Relaxed surfaces of PtTi15O32 (I-4m2)

Miller indices refer to the conventional cell with roughly a = 7.6 Å, c = 19.2 Å. A slab's termination, or an adsorbate's site, needn't be the most stable one. Unless it was free, the lattice is the bulk crystal's, which may come from another functional.

A (100) slab with H2O added as an adsorbate (2 H, 65 O, 2 Pt and 30 Ti atoms), relaxed in r2SCAN+U with the first 36 atoms held:
99
Lattice="7.6024 0 0 0 19.1417 0 0 0 22.3067" pbc="T T F"
O 1.931 3.017 5.937
O 5.665 3.017 5.938
O 3.798 5.215 5.901
O 7.599 5.197 5.893
O 1.898 6.831 5.914
O 5.697 6.831 5.917
O 3.801 9.038 6.039
O 7.599 9.023 6.007
Ti 1.899 4.824 6.21
Ti 5.695 4.825 6.211
Ti 7.599 7.218 6.237
Ti 3.798 7.226 6.264
O 7.599 2.038 7.675
Ti 1.966 2.429 7.67
Ti 5.631 2.43 7.671
O 3.799 2.021 7.774
Ti 0 9.591 7.752
Ti 3.802 9.582 7.782
O 1.96 0.432 7.907
O 5.638 0.432 7.911
O 1.898 9.95 7.894
O 5.701 9.949 7.897
O 1.914 4.443 7.967
O 5.681 4.444 7.967
O 3.797 7.548 8.021
O 7.601 7.51 7.998
O 3.8 11.544 7.986
O 7.6 11.552 7.958
O 3.799 17.319 8.049
O 7.601 17.295 8.006
Pt 7.6 0.149 8.12
O 1.911 13.709 8.074
O 5.689 13.709 8.075
Ti 3.799 19.097 8.293
Ti 1.901 11.916 8.353
Ti 5.697 11.916 8.353
O 1.879 2.704 9.682
O 5.703 2.721 9.743
Ti 7.6 16.714 9.685
O 3.794 9.088 9.847
O 7.601 9.206 9.759
Ti 1.895 14.339 9.796
Ti 5.701 14.339 9.797
O 7.599 14.704 9.839
O 1.913 16.287 9.825
O 5.684 16.291 9.833
Ti 3.797 16.705 9.794
O 7.601 5.159 9.918
O 3.799 14.722 9.889
Ti 5.698 4.748 10.017
Ti 1.904 4.773 10.01
O 3.798 5.139 9.972
O 1.883 6.721 9.98
O 5.714 6.724 9.965
Ti 7.59 7.132 10.009
O 0.012 18.647 9.951
O 3.779 18.756 10.043
Ti 3.803 7.153 10.117
O 1.912 12.274 10.109
O 5.687 12.274 10.109
Ti 1.889 2.332 11.43
Ti 7.601 9.528 11.511
Ti 5.683 2.372 11.552
O 1.877 4.121 11.731
Pt 3.8 9.724 11.686
O 0.007 1.952 11.775
O 3.776 1.967 11.8
O 5.724 4.188 11.754
O 3.805 7.73 11.801
O 7.594 7.753 11.76
O 1.877 14.022 11.839
O 5.716 14.02 11.839
O 0.008 17.104 11.784
O 3.79 17.074 11.811
O 1.893 0.36 11.909
O 5.691 0.36 11.859
O 1.837 10.01 11.899
O 5.762 10.01 11.903
Ti 3.794 0.018 12.032
Ti 7.588 0.007 11.966
O 7.601 11.597 12.044
O 3.799 11.615 12.137
Ti 1.831 12.007 12.141
Ti 5.769 12.005 12.142
Ti 7.596 16.82 13.544
Ti 1.89 14.411 13.594
Ti 5.698 14.408 13.593
Ti 3.797 16.803 13.572
O 7.548 18.644 13.745
O 5.729 2.38 13.827
O 3.822 18.611 13.793
O 1.864 12.607 13.874
O 5.733 12.603 13.874
O 3.794 14.783 13.91
O 7.597 14.806 13.902
O 1.891 16.427 13.908
O 5.697 16.415 13.902
H 6.234 3.144 14.128
H 6.149 1.594 14.202

A (100) slab with H2O added as an adsorbate (2 H, 65 O, 2 Pt and 30 Ti atoms), relaxed in r2SCAN+U with the first 36 atoms held:
99
Lattice="7.6024 0 0 0 19.1417 0 0 0 22.3067" pbc="T T F"
O 1.931 3.017 5.937
O 5.665 3.017 5.938
O 3.798 5.215 5.901
O 7.599 5.197 5.893
O 1.898 6.831 5.914
O 5.697 6.831 5.917
O 3.801 9.038 6.039
O 7.599 9.023 6.007
Ti 1.899 4.824 6.21
Ti 5.695 4.825 6.211
Ti 7.599 7.218 6.237
Ti 3.798 7.226 6.264
O 7.599 2.038 7.675
Ti 1.966 2.429 7.67
Ti 5.631 2.43 7.671
O 3.799 2.021 7.774
Ti 0 9.591 7.752
Ti 3.802 9.582 7.782
O 1.96 0.432 7.907
O 5.638 0.432 7.911
O 1.898 9.95 7.894
O 5.701 9.949 7.897
O 1.914 4.443 7.967
O 5.681 4.444 7.967
O 3.797 7.548 8.021
O 7.601 7.51 7.998
O 3.8 11.544 7.986
O 7.6 11.552 7.958
O 3.799 17.319 8.049
O 7.601 17.295 8.006
Pt 7.6 0.149 8.12
O 1.911 13.709 8.074
O 5.689 13.709 8.075
Ti 3.799 19.097 8.293
Ti 1.901 11.916 8.353
Ti 5.697 11.916 8.353
O 1.883 2.699 9.7
O 5.714 2.7 9.701
Ti 7.6 16.729 9.69
O 3.795 9.079 9.821
O 0.003 9.18 9.802
Ti 1.895 14.349 9.793
Ti 5.703 14.346 9.794
O 7.6 14.711 9.844
O 1.913 16.297 9.831
O 5.685 16.297 9.832
Ti 3.8 16.71 9.796
O 7.6 5.151 9.911
O 3.799 14.731 9.886
Ti 1.896 4.773 10.009
Ti 5.702 4.774 10.011
O 3.799 5.139 9.967
O 1.884 6.719 9.976
O 5.714 6.721 9.979
Ti 0 7.159 10.011
O 7.601 18.659 9.961
O 3.798 18.772 10.049
Ti 3.799 7.155 10.111
O 1.919 12.289 10.105
O 5.678 12.291 10.105
Ti 1.895 2.344 11.454
Ti 5.702 2.344 11.454
Ti 7.589 9.491 11.612
Pt 3.795 9.748 11.643
O 1.883 4.135 11.736
O 5.714 4.135 11.737
O 7.599 1.969 11.827
O 0.003 7.696 11.779
O 3.792 7.752 11.791
O 5.748 10.031 11.815
O 1.884 14.026 11.845
O 5.713 14.024 11.843
O 3.797 17.078 11.81
O 7.599 17.116 11.788
O 1.898 0.375 11.918
O 5.698 0.375 11.918
O 3.798 1.978 11.852
O 1.844 10.028 11.85
Ti 7.599 0.006 12.029
O 7.598 11.613 12.022
Ti 3.798 0.016 12.058
O 3.797 11.622 12.128
Ti 1.822 12.005 12.106
Ti 5.771 12.004 12.116
Ti 7.598 16.787 13.542
Ti 1.894 14.38 13.604
Ti 5.7 14.384 13.602
Ti 3.796 16.779 13.569
O 3.796 18.584 13.805
O 7.6 18.599 13.773
O 7.588 9.413 13.89
O 1.841 12.564 13.866
O 5.741 12.576 13.867
O 3.795 14.755 13.931
O 7.598 14.777 13.923
O 1.895 16.39 13.891
O 5.697 16.393 13.892
H 0.424 8.6 14.164
H 0.412 10.143 14.354

A (100) slab with H2O added as an adsorbate (2 H, 65 O, 2 Pt and 30 Ti atoms), relaxed in r2SCAN+U with the first 36 atoms held:
99
Lattice="7.6024 0 0 0 19.1417 0 0 0 22.3067" pbc="T T F"
O 1.931 3.017 5.937
O 5.665 3.017 5.938
O 3.798 5.215 5.901
O 7.599 5.197 5.893
O 1.898 6.831 5.914
O 5.697 6.831 5.917
O 3.801 9.038 6.039
O 7.599 9.023 6.007
Ti 1.899 4.824 6.21
Ti 5.695 4.825 6.211
Ti 7.599 7.218 6.237
Ti 3.798 7.226 6.264
O 7.599 2.038 7.675
Ti 1.966 2.429 7.67
Ti 5.631 2.43 7.671
O 3.799 2.021 7.774
Ti 0 9.591 7.752
Ti 3.802 9.582 7.782
O 1.96 0.432 7.907
O 5.638 0.432 7.911
O 1.898 9.95 7.894
O 5.701 9.949 7.897
O 1.914 4.443 7.967
O 5.681 4.444 7.967
O 3.797 7.548 8.021
O 7.601 7.51 7.998
O 3.8 11.544 7.986
O 7.6 11.552 7.958
O 3.799 17.319 8.049
O 7.601 17.295 8.006
Pt 7.6 0.149 8.12
O 1.911 13.709 8.074
O 5.689 13.709 8.075
Ti 3.799 19.097 8.293
Ti 1.901 11.916 8.353
Ti 5.697 11.916 8.353
O 1.886 2.698 9.699
O 5.712 2.699 9.699
Ti 7.601 16.724 9.685
O -0.001 9.204 9.774
Ti 1.891 14.342 9.794
Ti 5.708 14.342 9.794
O 7.6 14.71 9.845
O 1.915 16.287 9.822
O 5.684 16.288 9.822
Ti 3.8 16.701 9.791
O 7.599 5.158 9.923
O 3.798 9.15 9.934
O 3.799 14.716 9.898
Ti 1.914 4.777 10.014
Ti 5.683 4.777 10.015
O 3.798 5.147 9.965
O 1.887 6.728 9.981
O 5.71 6.729 9.981
Ti 7.6 7.128 10.01
O 0 18.655 9.962
Ti 3.798 7.209 10.143
O 1.864 12.28 10.095
O 5.734 12.28 10.095
O 3.798 18.765 10.05
Ti 1.895 2.335 11.451
Ti 5.703 2.335 11.452
Ti 7.6 9.501 11.533
O 1.891 4.124 11.736
O 5.706 4.124 11.736
O 3.799 1.958 11.847
O 7.6 1.95 11.822
O 7.6 7.724 11.767
O 1.874 14.001 11.849
O 5.725 14.001 11.85
O 3.799 17.059 11.799
O 7.6 17.094 11.775
O 1.898 0.36 11.933
O 5.7 0.36 11.932
O 3.8 7.635 11.868
Pt 3.798 9.62 11.867
O 3.799 11.636 11.921
O 1.828 9.956 11.997
O 5.769 9.957 11.995
O 7.6 11.57 11.996
Ti 7.599 19.126 12.034
Ti 1.855 11.963 12.071
Ti 5.741 11.962 12.071
Ti 3.798 19.138 12.062
Ti 7.6 16.74 13.526
Ti 1.899 14.324 13.608
Ti 5.7 14.325 13.608
Ti 3.799 16.737 13.553
O 1.94 12.491 13.847
O 5.659 12.492 13.847
O 3.799 18.537 13.806
O 7.6 18.544 13.775
O 3.799 14.715 13.941
O 7.601 14.705 13.939
O 1.895 16.334 13.865
O 5.703 16.334 13.865
O 3.8 9.906 13.98
H 3.033 10.472 14.188
H 4.564 10.475 14.187

A (100) slab with NH3 added as an adsorbate (3 H, 1 N, 64 O, 2 Pt and 30 Ti atoms), relaxed in r2SCAN+U with the first 36 atoms held:
100
Lattice="7.6024 0 0 0 19.1417 0 0 0 22.3067" pbc="T T F"
O 1.931 3.017 5.937
O 5.665 3.017 5.938
O 3.798 5.215 5.901
O 7.599 5.197 5.893
O 1.898 6.831 5.914
O 5.697 6.831 5.917
O 3.801 9.038 6.039
O 7.599 9.023 6.007
Ti 1.899 4.824 6.21
Ti 5.695 4.825 6.211
Ti 7.599 7.218 6.237
Ti 3.798 7.226 6.264
O 7.599 2.038 7.675
Ti 1.966 2.429 7.67
Ti 5.631 2.43 7.671
O 3.799 2.021 7.774
Ti 0 9.591 7.752
Ti 3.802 9.582 7.782
O 1.96 0.432 7.907
O 5.638 0.432 7.911
O 1.898 9.95 7.894
O 5.701 9.949 7.897
O 1.914 4.443 7.967
O 5.681 4.444 7.967
O 3.797 7.548 8.021
O 7.601 7.51 7.998
O 3.8 11.544 7.986
O 7.6 11.552 7.958
O 3.799 17.319 8.049
O 7.601 17.295 8.006
Pt 7.6 0.149 8.12
O 1.911 13.709 8.074
O 5.689 13.709 8.075
Ti 3.799 19.097 8.293
Ti 1.901 11.916 8.353
Ti 5.697 11.916 8.353
O 1.883 2.701 9.686
O 5.702 2.726 9.748
Ti 0 16.715 9.684
O 3.796 9.088 9.846
O 7.6 9.207 9.757
Ti 1.896 14.338 9.796
Ti 5.702 14.339 9.797
O 7.6 14.704 9.84
O 1.915 16.285 9.825
O 5.685 16.291 9.832
Ti 3.799 16.702 9.791
O 7.599 5.157 9.923
O 3.8 14.721 9.889
Ti 5.692 4.737 10.016
Ti 1.902 4.776 10.011
O 3.794 5.14 9.969
O 1.88 6.72 9.98
O 5.711 6.726 9.959
Ti 7.584 7.129 10.008
O 0.032 18.646 9.951
O 3.776 18.755 10.042
Ti 3.803 7.154 10.114
O 1.911 12.273 10.11
O 5.688 12.275 10.11
Ti 1.891 2.331 11.433
Ti 7.599 9.527 11.508
Ti 5.695 2.381 11.586
O 1.882 4.12 11.737
Pt 3.799 9.725 11.685
O 5.695 0.354 11.827
O 0.011 1.958 11.8
O 3.779 1.972 11.85
O 5.709 4.204 11.754
O 3.802 7.732 11.801
O 7.59 7.752 11.76
O 1.88 14.022 11.84
O 5.717 14.02 11.84
O 0.008 17.101 11.782
O 3.791 17.07 11.813
O 1.896 0.359 11.903
O 1.836 10.009 11.898
O 5.761 10.012 11.902
Ti 3.797 0.017 12.026
Ti 7.59 0.004 11.968
O 7.6 11.598 12.047
O 3.798 11.615 12.138
Ti 1.83 12.006 12.142
Ti 5.768 12.004 12.141
Ti 7.596 16.816 13.541
Ti 1.895 14.412 13.594
Ti 5.7 14.407 13.593
Ti 3.797 16.803 13.573
O 7.548 18.639 13.743
O 3.833 18.619 13.791
N 5.769 2.409 13.869
O 1.865 12.608 13.876
O 5.731 12.603 13.875
O 3.796 14.786 13.913
O 7.599 14.805 13.903
O 1.894 16.429 13.909
O 5.699 16.415 13.903
H 6.426 3.125 14.156
H 6.062 1.52 14.265
H 4.865 2.645 14.26

A (100) slab with NH3 added as an adsorbate (3 H, 1 N, 64 O, 2 Pt and 30 Ti atoms), relaxed in r2SCAN+U with the first 36 atoms held:
100
Lattice="7.6024 0 0 0 19.1417 0 0 0 22.3067" pbc="T T F"
O 1.931 3.017 5.937
O 5.665 3.017 5.938
O 3.798 5.215 5.901
O 7.599 5.197 5.893
O 1.898 6.831 5.914
O 5.697 6.831 5.917
O 3.801 9.038 6.039
O 7.599 9.023 6.007
Ti 1.899 4.824 6.21
Ti 5.695 4.825 6.211
Ti 7.599 7.218 6.237
Ti 3.798 7.226 6.264
O 7.599 2.038 7.675
Ti 1.966 2.429 7.67
Ti 5.631 2.43 7.671
O 3.799 2.021 7.774
Ti 0 9.591 7.752
Ti 3.802 9.582 7.782
O 1.96 0.432 7.907
O 5.638 0.432 7.911
O 1.898 9.95 7.894
O 5.701 9.949 7.897
O 1.914 4.443 7.967
O 5.681 4.444 7.967
O 3.797 7.548 8.021
O 7.601 7.51 7.998
O 3.8 11.544 7.986
O 7.6 11.552 7.958
O 3.799 17.319 8.049
O 7.601 17.295 8.006
Pt 7.6 0.149 8.12
O 1.911 13.709 8.074
O 5.689 13.709 8.075
Ti 3.799 19.097 8.293
Ti 1.901 11.916 8.353
Ti 5.697 11.916 8.353
O 1.883 2.699 9.699
O 5.715 2.7 9.7
Ti 7.601 16.73 9.689
O 3.798 9.08 9.827
O 7.601 9.178 9.803
Ti 1.897 14.348 9.792
Ti 5.703 14.348 9.793
O 7.601 14.71 9.844
O 1.914 16.297 9.831
O 5.686 16.297 9.83
Ti 3.8 16.711 9.797
O 7.599 5.151 9.906
O 3.8 14.732 9.884
Ti 1.893 4.777 10.009
Ti 5.703 4.777 10.01
O 3.798 5.14 9.968
O 1.884 6.721 9.976
O 5.711 6.722 9.978
Ti 7.599 7.168 10.007
O 7.601 18.659 9.961
O 3.798 18.772 10.049
Ti 3.797 7.154 10.115
O 1.93 12.291 10.104
O 5.668 12.291 10.105
Ti 1.895 2.346 11.452
Ti 5.703 2.347 11.453
Ti -0.001 9.482 11.638
Pt 3.8 9.751 11.649
O 1.882 4.136 11.736
O 5.715 4.136 11.737
O 7.6 1.969 11.827
O 0 7.683 11.774
O 3.797 7.752 11.799
O 1.89 14.029 11.844
O 5.711 14.029 11.843
O 3.8 17.077 11.81
O 7.6 17.116 11.787
O 1.899 0.375 11.918
O 5.699 0.375 11.918
O 3.799 1.979 11.853
O 1.848 10.028 11.856
O 5.753 10.026 11.86
Ti 7.6 0.008 12.028
O 7.601 11.629 11.991
Ti 3.799 0.018 12.057
O 3.8 11.621 12.135
Ti 1.823 12.009 12.107
Ti 5.778 12.008 12.108
Ti 7.601 16.789 13.541
Ti 1.898 14.385 13.602
Ti 5.703 14.385 13.602
Ti 3.8 16.781 13.569
O 3.799 18.585 13.805
O 7.6 18.6 13.773
N 0.01 9.384 13.934
O 1.84 12.571 13.865
O 5.756 12.572 13.865
O 3.8 14.753 13.935
O 7.601 14.779 13.922
O 1.899 16.392 13.891
O 5.701 16.392 13.893
H 0.79 8.805 14.224
H 6.764 8.927 14.249
H 0.081 10.278 14.41

A (100) slab with NH3 added as an adsorbate (3 H, 1 N, 64 O, 2 Pt and 30 Ti atoms), relaxed in r2SCAN+U with the first 36 atoms held:
100
Lattice="7.6024 0 0 0 19.1417 0 0 0 22.3067" pbc="T T F"
O 1.931 3.017 5.937
O 5.665 3.017 5.938
O 3.798 5.215 5.901
O 7.599 5.197 5.893
O 1.898 6.831 5.914
O 5.697 6.831 5.917
O 3.801 9.038 6.039
O 7.599 9.023 6.007
Ti 1.899 4.824 6.21
Ti 5.695 4.825 6.211
Ti 7.599 7.218 6.237
Ti 3.798 7.226 6.264
O 7.599 2.038 7.675
Ti 1.966 2.429 7.67
Ti 5.631 2.43 7.671
O 3.799 2.021 7.774
Ti 0 9.591 7.752
Ti 3.802 9.582 7.782
O 1.96 0.432 7.907
O 5.638 0.432 7.911
O 1.898 9.95 7.894
O 5.701 9.949 7.897
O 1.914 4.443 7.967
O 5.681 4.444 7.967
O 3.797 7.548 8.021
O 7.601 7.51 7.998
O 3.8 11.544 7.986
O 7.6 11.552 7.958
O 3.799 17.319 8.049
O 7.601 17.295 8.006
Pt 7.6 0.149 8.12
O 1.911 13.709 8.074
O 5.689 13.709 8.075
Ti 3.799 19.097 8.293
Ti 1.901 11.916 8.353
Ti 5.697 11.916 8.353
O 1.886 2.704 9.699
O 5.711 2.705 9.699
Ti 7.601 16.725 9.686
O 0.004 9.207 9.772
Ti 1.892 14.34 9.793
Ti 5.707 14.343 9.793
O 7.6 14.711 9.845
O 1.914 16.289 9.825
O 5.684 16.29 9.825
Ti 3.798 16.702 9.792
O 7.6 5.172 9.921
O 3.795 9.163 9.904
O 3.799 14.72 9.893
Ti 1.92 4.793 10.009
Ti 5.677 4.793 10.008
O 3.799 5.162 9.95
O 1.889 6.743 9.987
O 5.708 6.743 9.981
Ti 7.6 7.136 10.009
O 0 18.657 9.962
O 3.797 18.769 10.05
Ti 3.799 7.247 10.129
O 1.872 12.276 10.1
O 5.726 12.279 10.099
Ti 1.894 2.348 11.449
Ti 5.702 2.349 11.45
Ti 0 9.514 11.527
O 1.896 4.14 11.732
O 5.7 4.141 11.732
O 7.599 1.966 11.826
O 7.596 7.736 11.772
O 1.88 14.005 11.843
O 5.719 14.005 11.845
O 3.797 17.068 11.801
O 7.598 17.105 11.778
O 1.897 0.374 11.926
O 5.699 0.374 11.923
O 3.798 1.972 11.85
O 3.807 7.625 11.879
Pt 3.8 9.61 11.887
Ti 7.598 -0.001 12.029
O 1.825 9.952 12.019
O 5.774 9.958 11.996
O -0.001 11.575 11.998
O 3.799 11.63 11.967
Ti 3.797 0.01 12.057
Ti 1.862 11.97 12.092
Ti 5.744 11.969 12.082
Ti 7.597 16.761 13.529
Ti 1.894 14.349 13.598
Ti 5.697 14.345 13.6
Ti 3.797 16.756 13.555
O 3.798 18.559 13.802
O 7.596 18.569 13.771
N 3.812 9.735 13.939
O 1.908 12.528 13.855
O 5.675 12.519 13.854
O 3.796 14.735 13.936
O 7.596 14.733 13.928
O 1.892 16.36 13.874
O 5.699 16.357 13.874
H 4.162 8.855 14.308
H 2.863 9.891 14.268
H 4.395 10.512 14.253

A (100) slab (64 O, 2 Pt and 30 Ti atoms), relaxed in r2SCAN+U with the first 36 atoms held:
96
Lattice="7.6024 0 0 0 19.1417 0 0 0 22.3067" pbc="T T F"
O 1.931 3.017 5.937
O 5.665 3.017 5.938
O 3.798 5.215 5.901
O 7.599 5.197 5.893
O 1.898 6.831 5.914
O 5.697 6.831 5.917
O 3.801 9.038 6.039
O 7.599 9.023 6.007
Ti 1.899 4.824 6.21
Ti 5.695 4.825 6.211
Ti 7.599 7.218 6.237
Ti 3.798 7.226 6.264
O 7.599 2.038 7.675
Ti 1.966 2.429 7.67
Ti 5.631 2.43 7.671
O 3.799 2.021 7.774
Ti 0 9.591 7.752
Ti 3.802 9.582 7.782
O 1.96 0.432 7.907
O 5.638 0.432 7.911
O 1.898 9.95 7.894
O 5.701 9.949 7.897
O 1.914 4.443 7.967
O 5.681 4.444 7.967
O 3.797 7.548 8.021
O 7.601 7.51 7.998
O 3.8 11.544 7.986
O 7.6 11.552 7.958
O 3.799 17.319 8.049
O 7.601 17.295 8.006
Pt 7.6 0.149 8.12
O 1.911 13.709 8.074
O 5.689 13.709 8.075
Ti 3.799 19.097 8.293
Ti 1.901 11.916 8.353
Ti 5.697 11.916 8.353
O 1.883 2.701 9.701
O 5.715 2.702 9.702
Ti 7.601 16.727 9.689
O 3.797 9.085 9.846
O 7.601 9.201 9.759
Ti 1.895 14.341 9.797
Ti 5.705 14.341 9.797
O 7.601 14.708 9.844
O 1.914 16.291 9.832
O 5.685 16.291 9.832
Ti 3.799 16.707 9.796
O 7.599 5.155 9.919
O 3.8 14.726 9.891
Ti 1.902 4.769 10.012
Ti 5.695 4.769 10.013
O 3.798 5.136 9.965
O 1.883 6.719 9.977
O 5.714 6.72 9.975
Ti 7.599 7.136 10.011
O 7.601 18.657 9.96
O 3.798 18.771 10.047
Ti 3.798 7.154 10.116
O 1.911 12.272 10.107
O 5.687 12.272 10.108
Ti 1.895 2.344 11.456
Ti 5.702 2.344 11.457
Ti 7.6 9.527 11.513
O 1.886 4.136 11.735
O 5.711 4.136 11.736
Pt 3.799 9.72 11.685
O 3.799 1.98 11.849
O 7.6 1.972 11.825
O 3.799 7.727 11.8
O 7.599 7.749 11.758
O 1.879 14.013 11.841
O 5.72 14.013 11.842
O 3.799 17.081 11.81
O 7.6 17.118 11.788
O 1.899 0.377 11.912
O 5.699 0.377 11.912
O 1.837 10.002 11.898
O 5.762 10.002 11.896
Ti 7.6 0.009 12.026
O 7.6 11.59 12.04
Ti 3.799 0.018 12.055
O 3.799 11.61 12.128
Ti 1.831 11.999 12.14
Ti 5.768 11.999 12.139
Ti 7.6 16.796 13.545
Ti 1.896 14.395 13.598
Ti 5.702 14.395 13.598
Ti 3.799 16.788 13.571
O 3.799 18.594 13.801
O 7.6 18.609 13.769
O 1.866 12.588 13.872
O 5.731 12.588 13.872
O 3.799 14.769 13.913
O 7.6 14.785 13.908
O 1.897 16.402 13.893
O 5.701 16.402 13.893
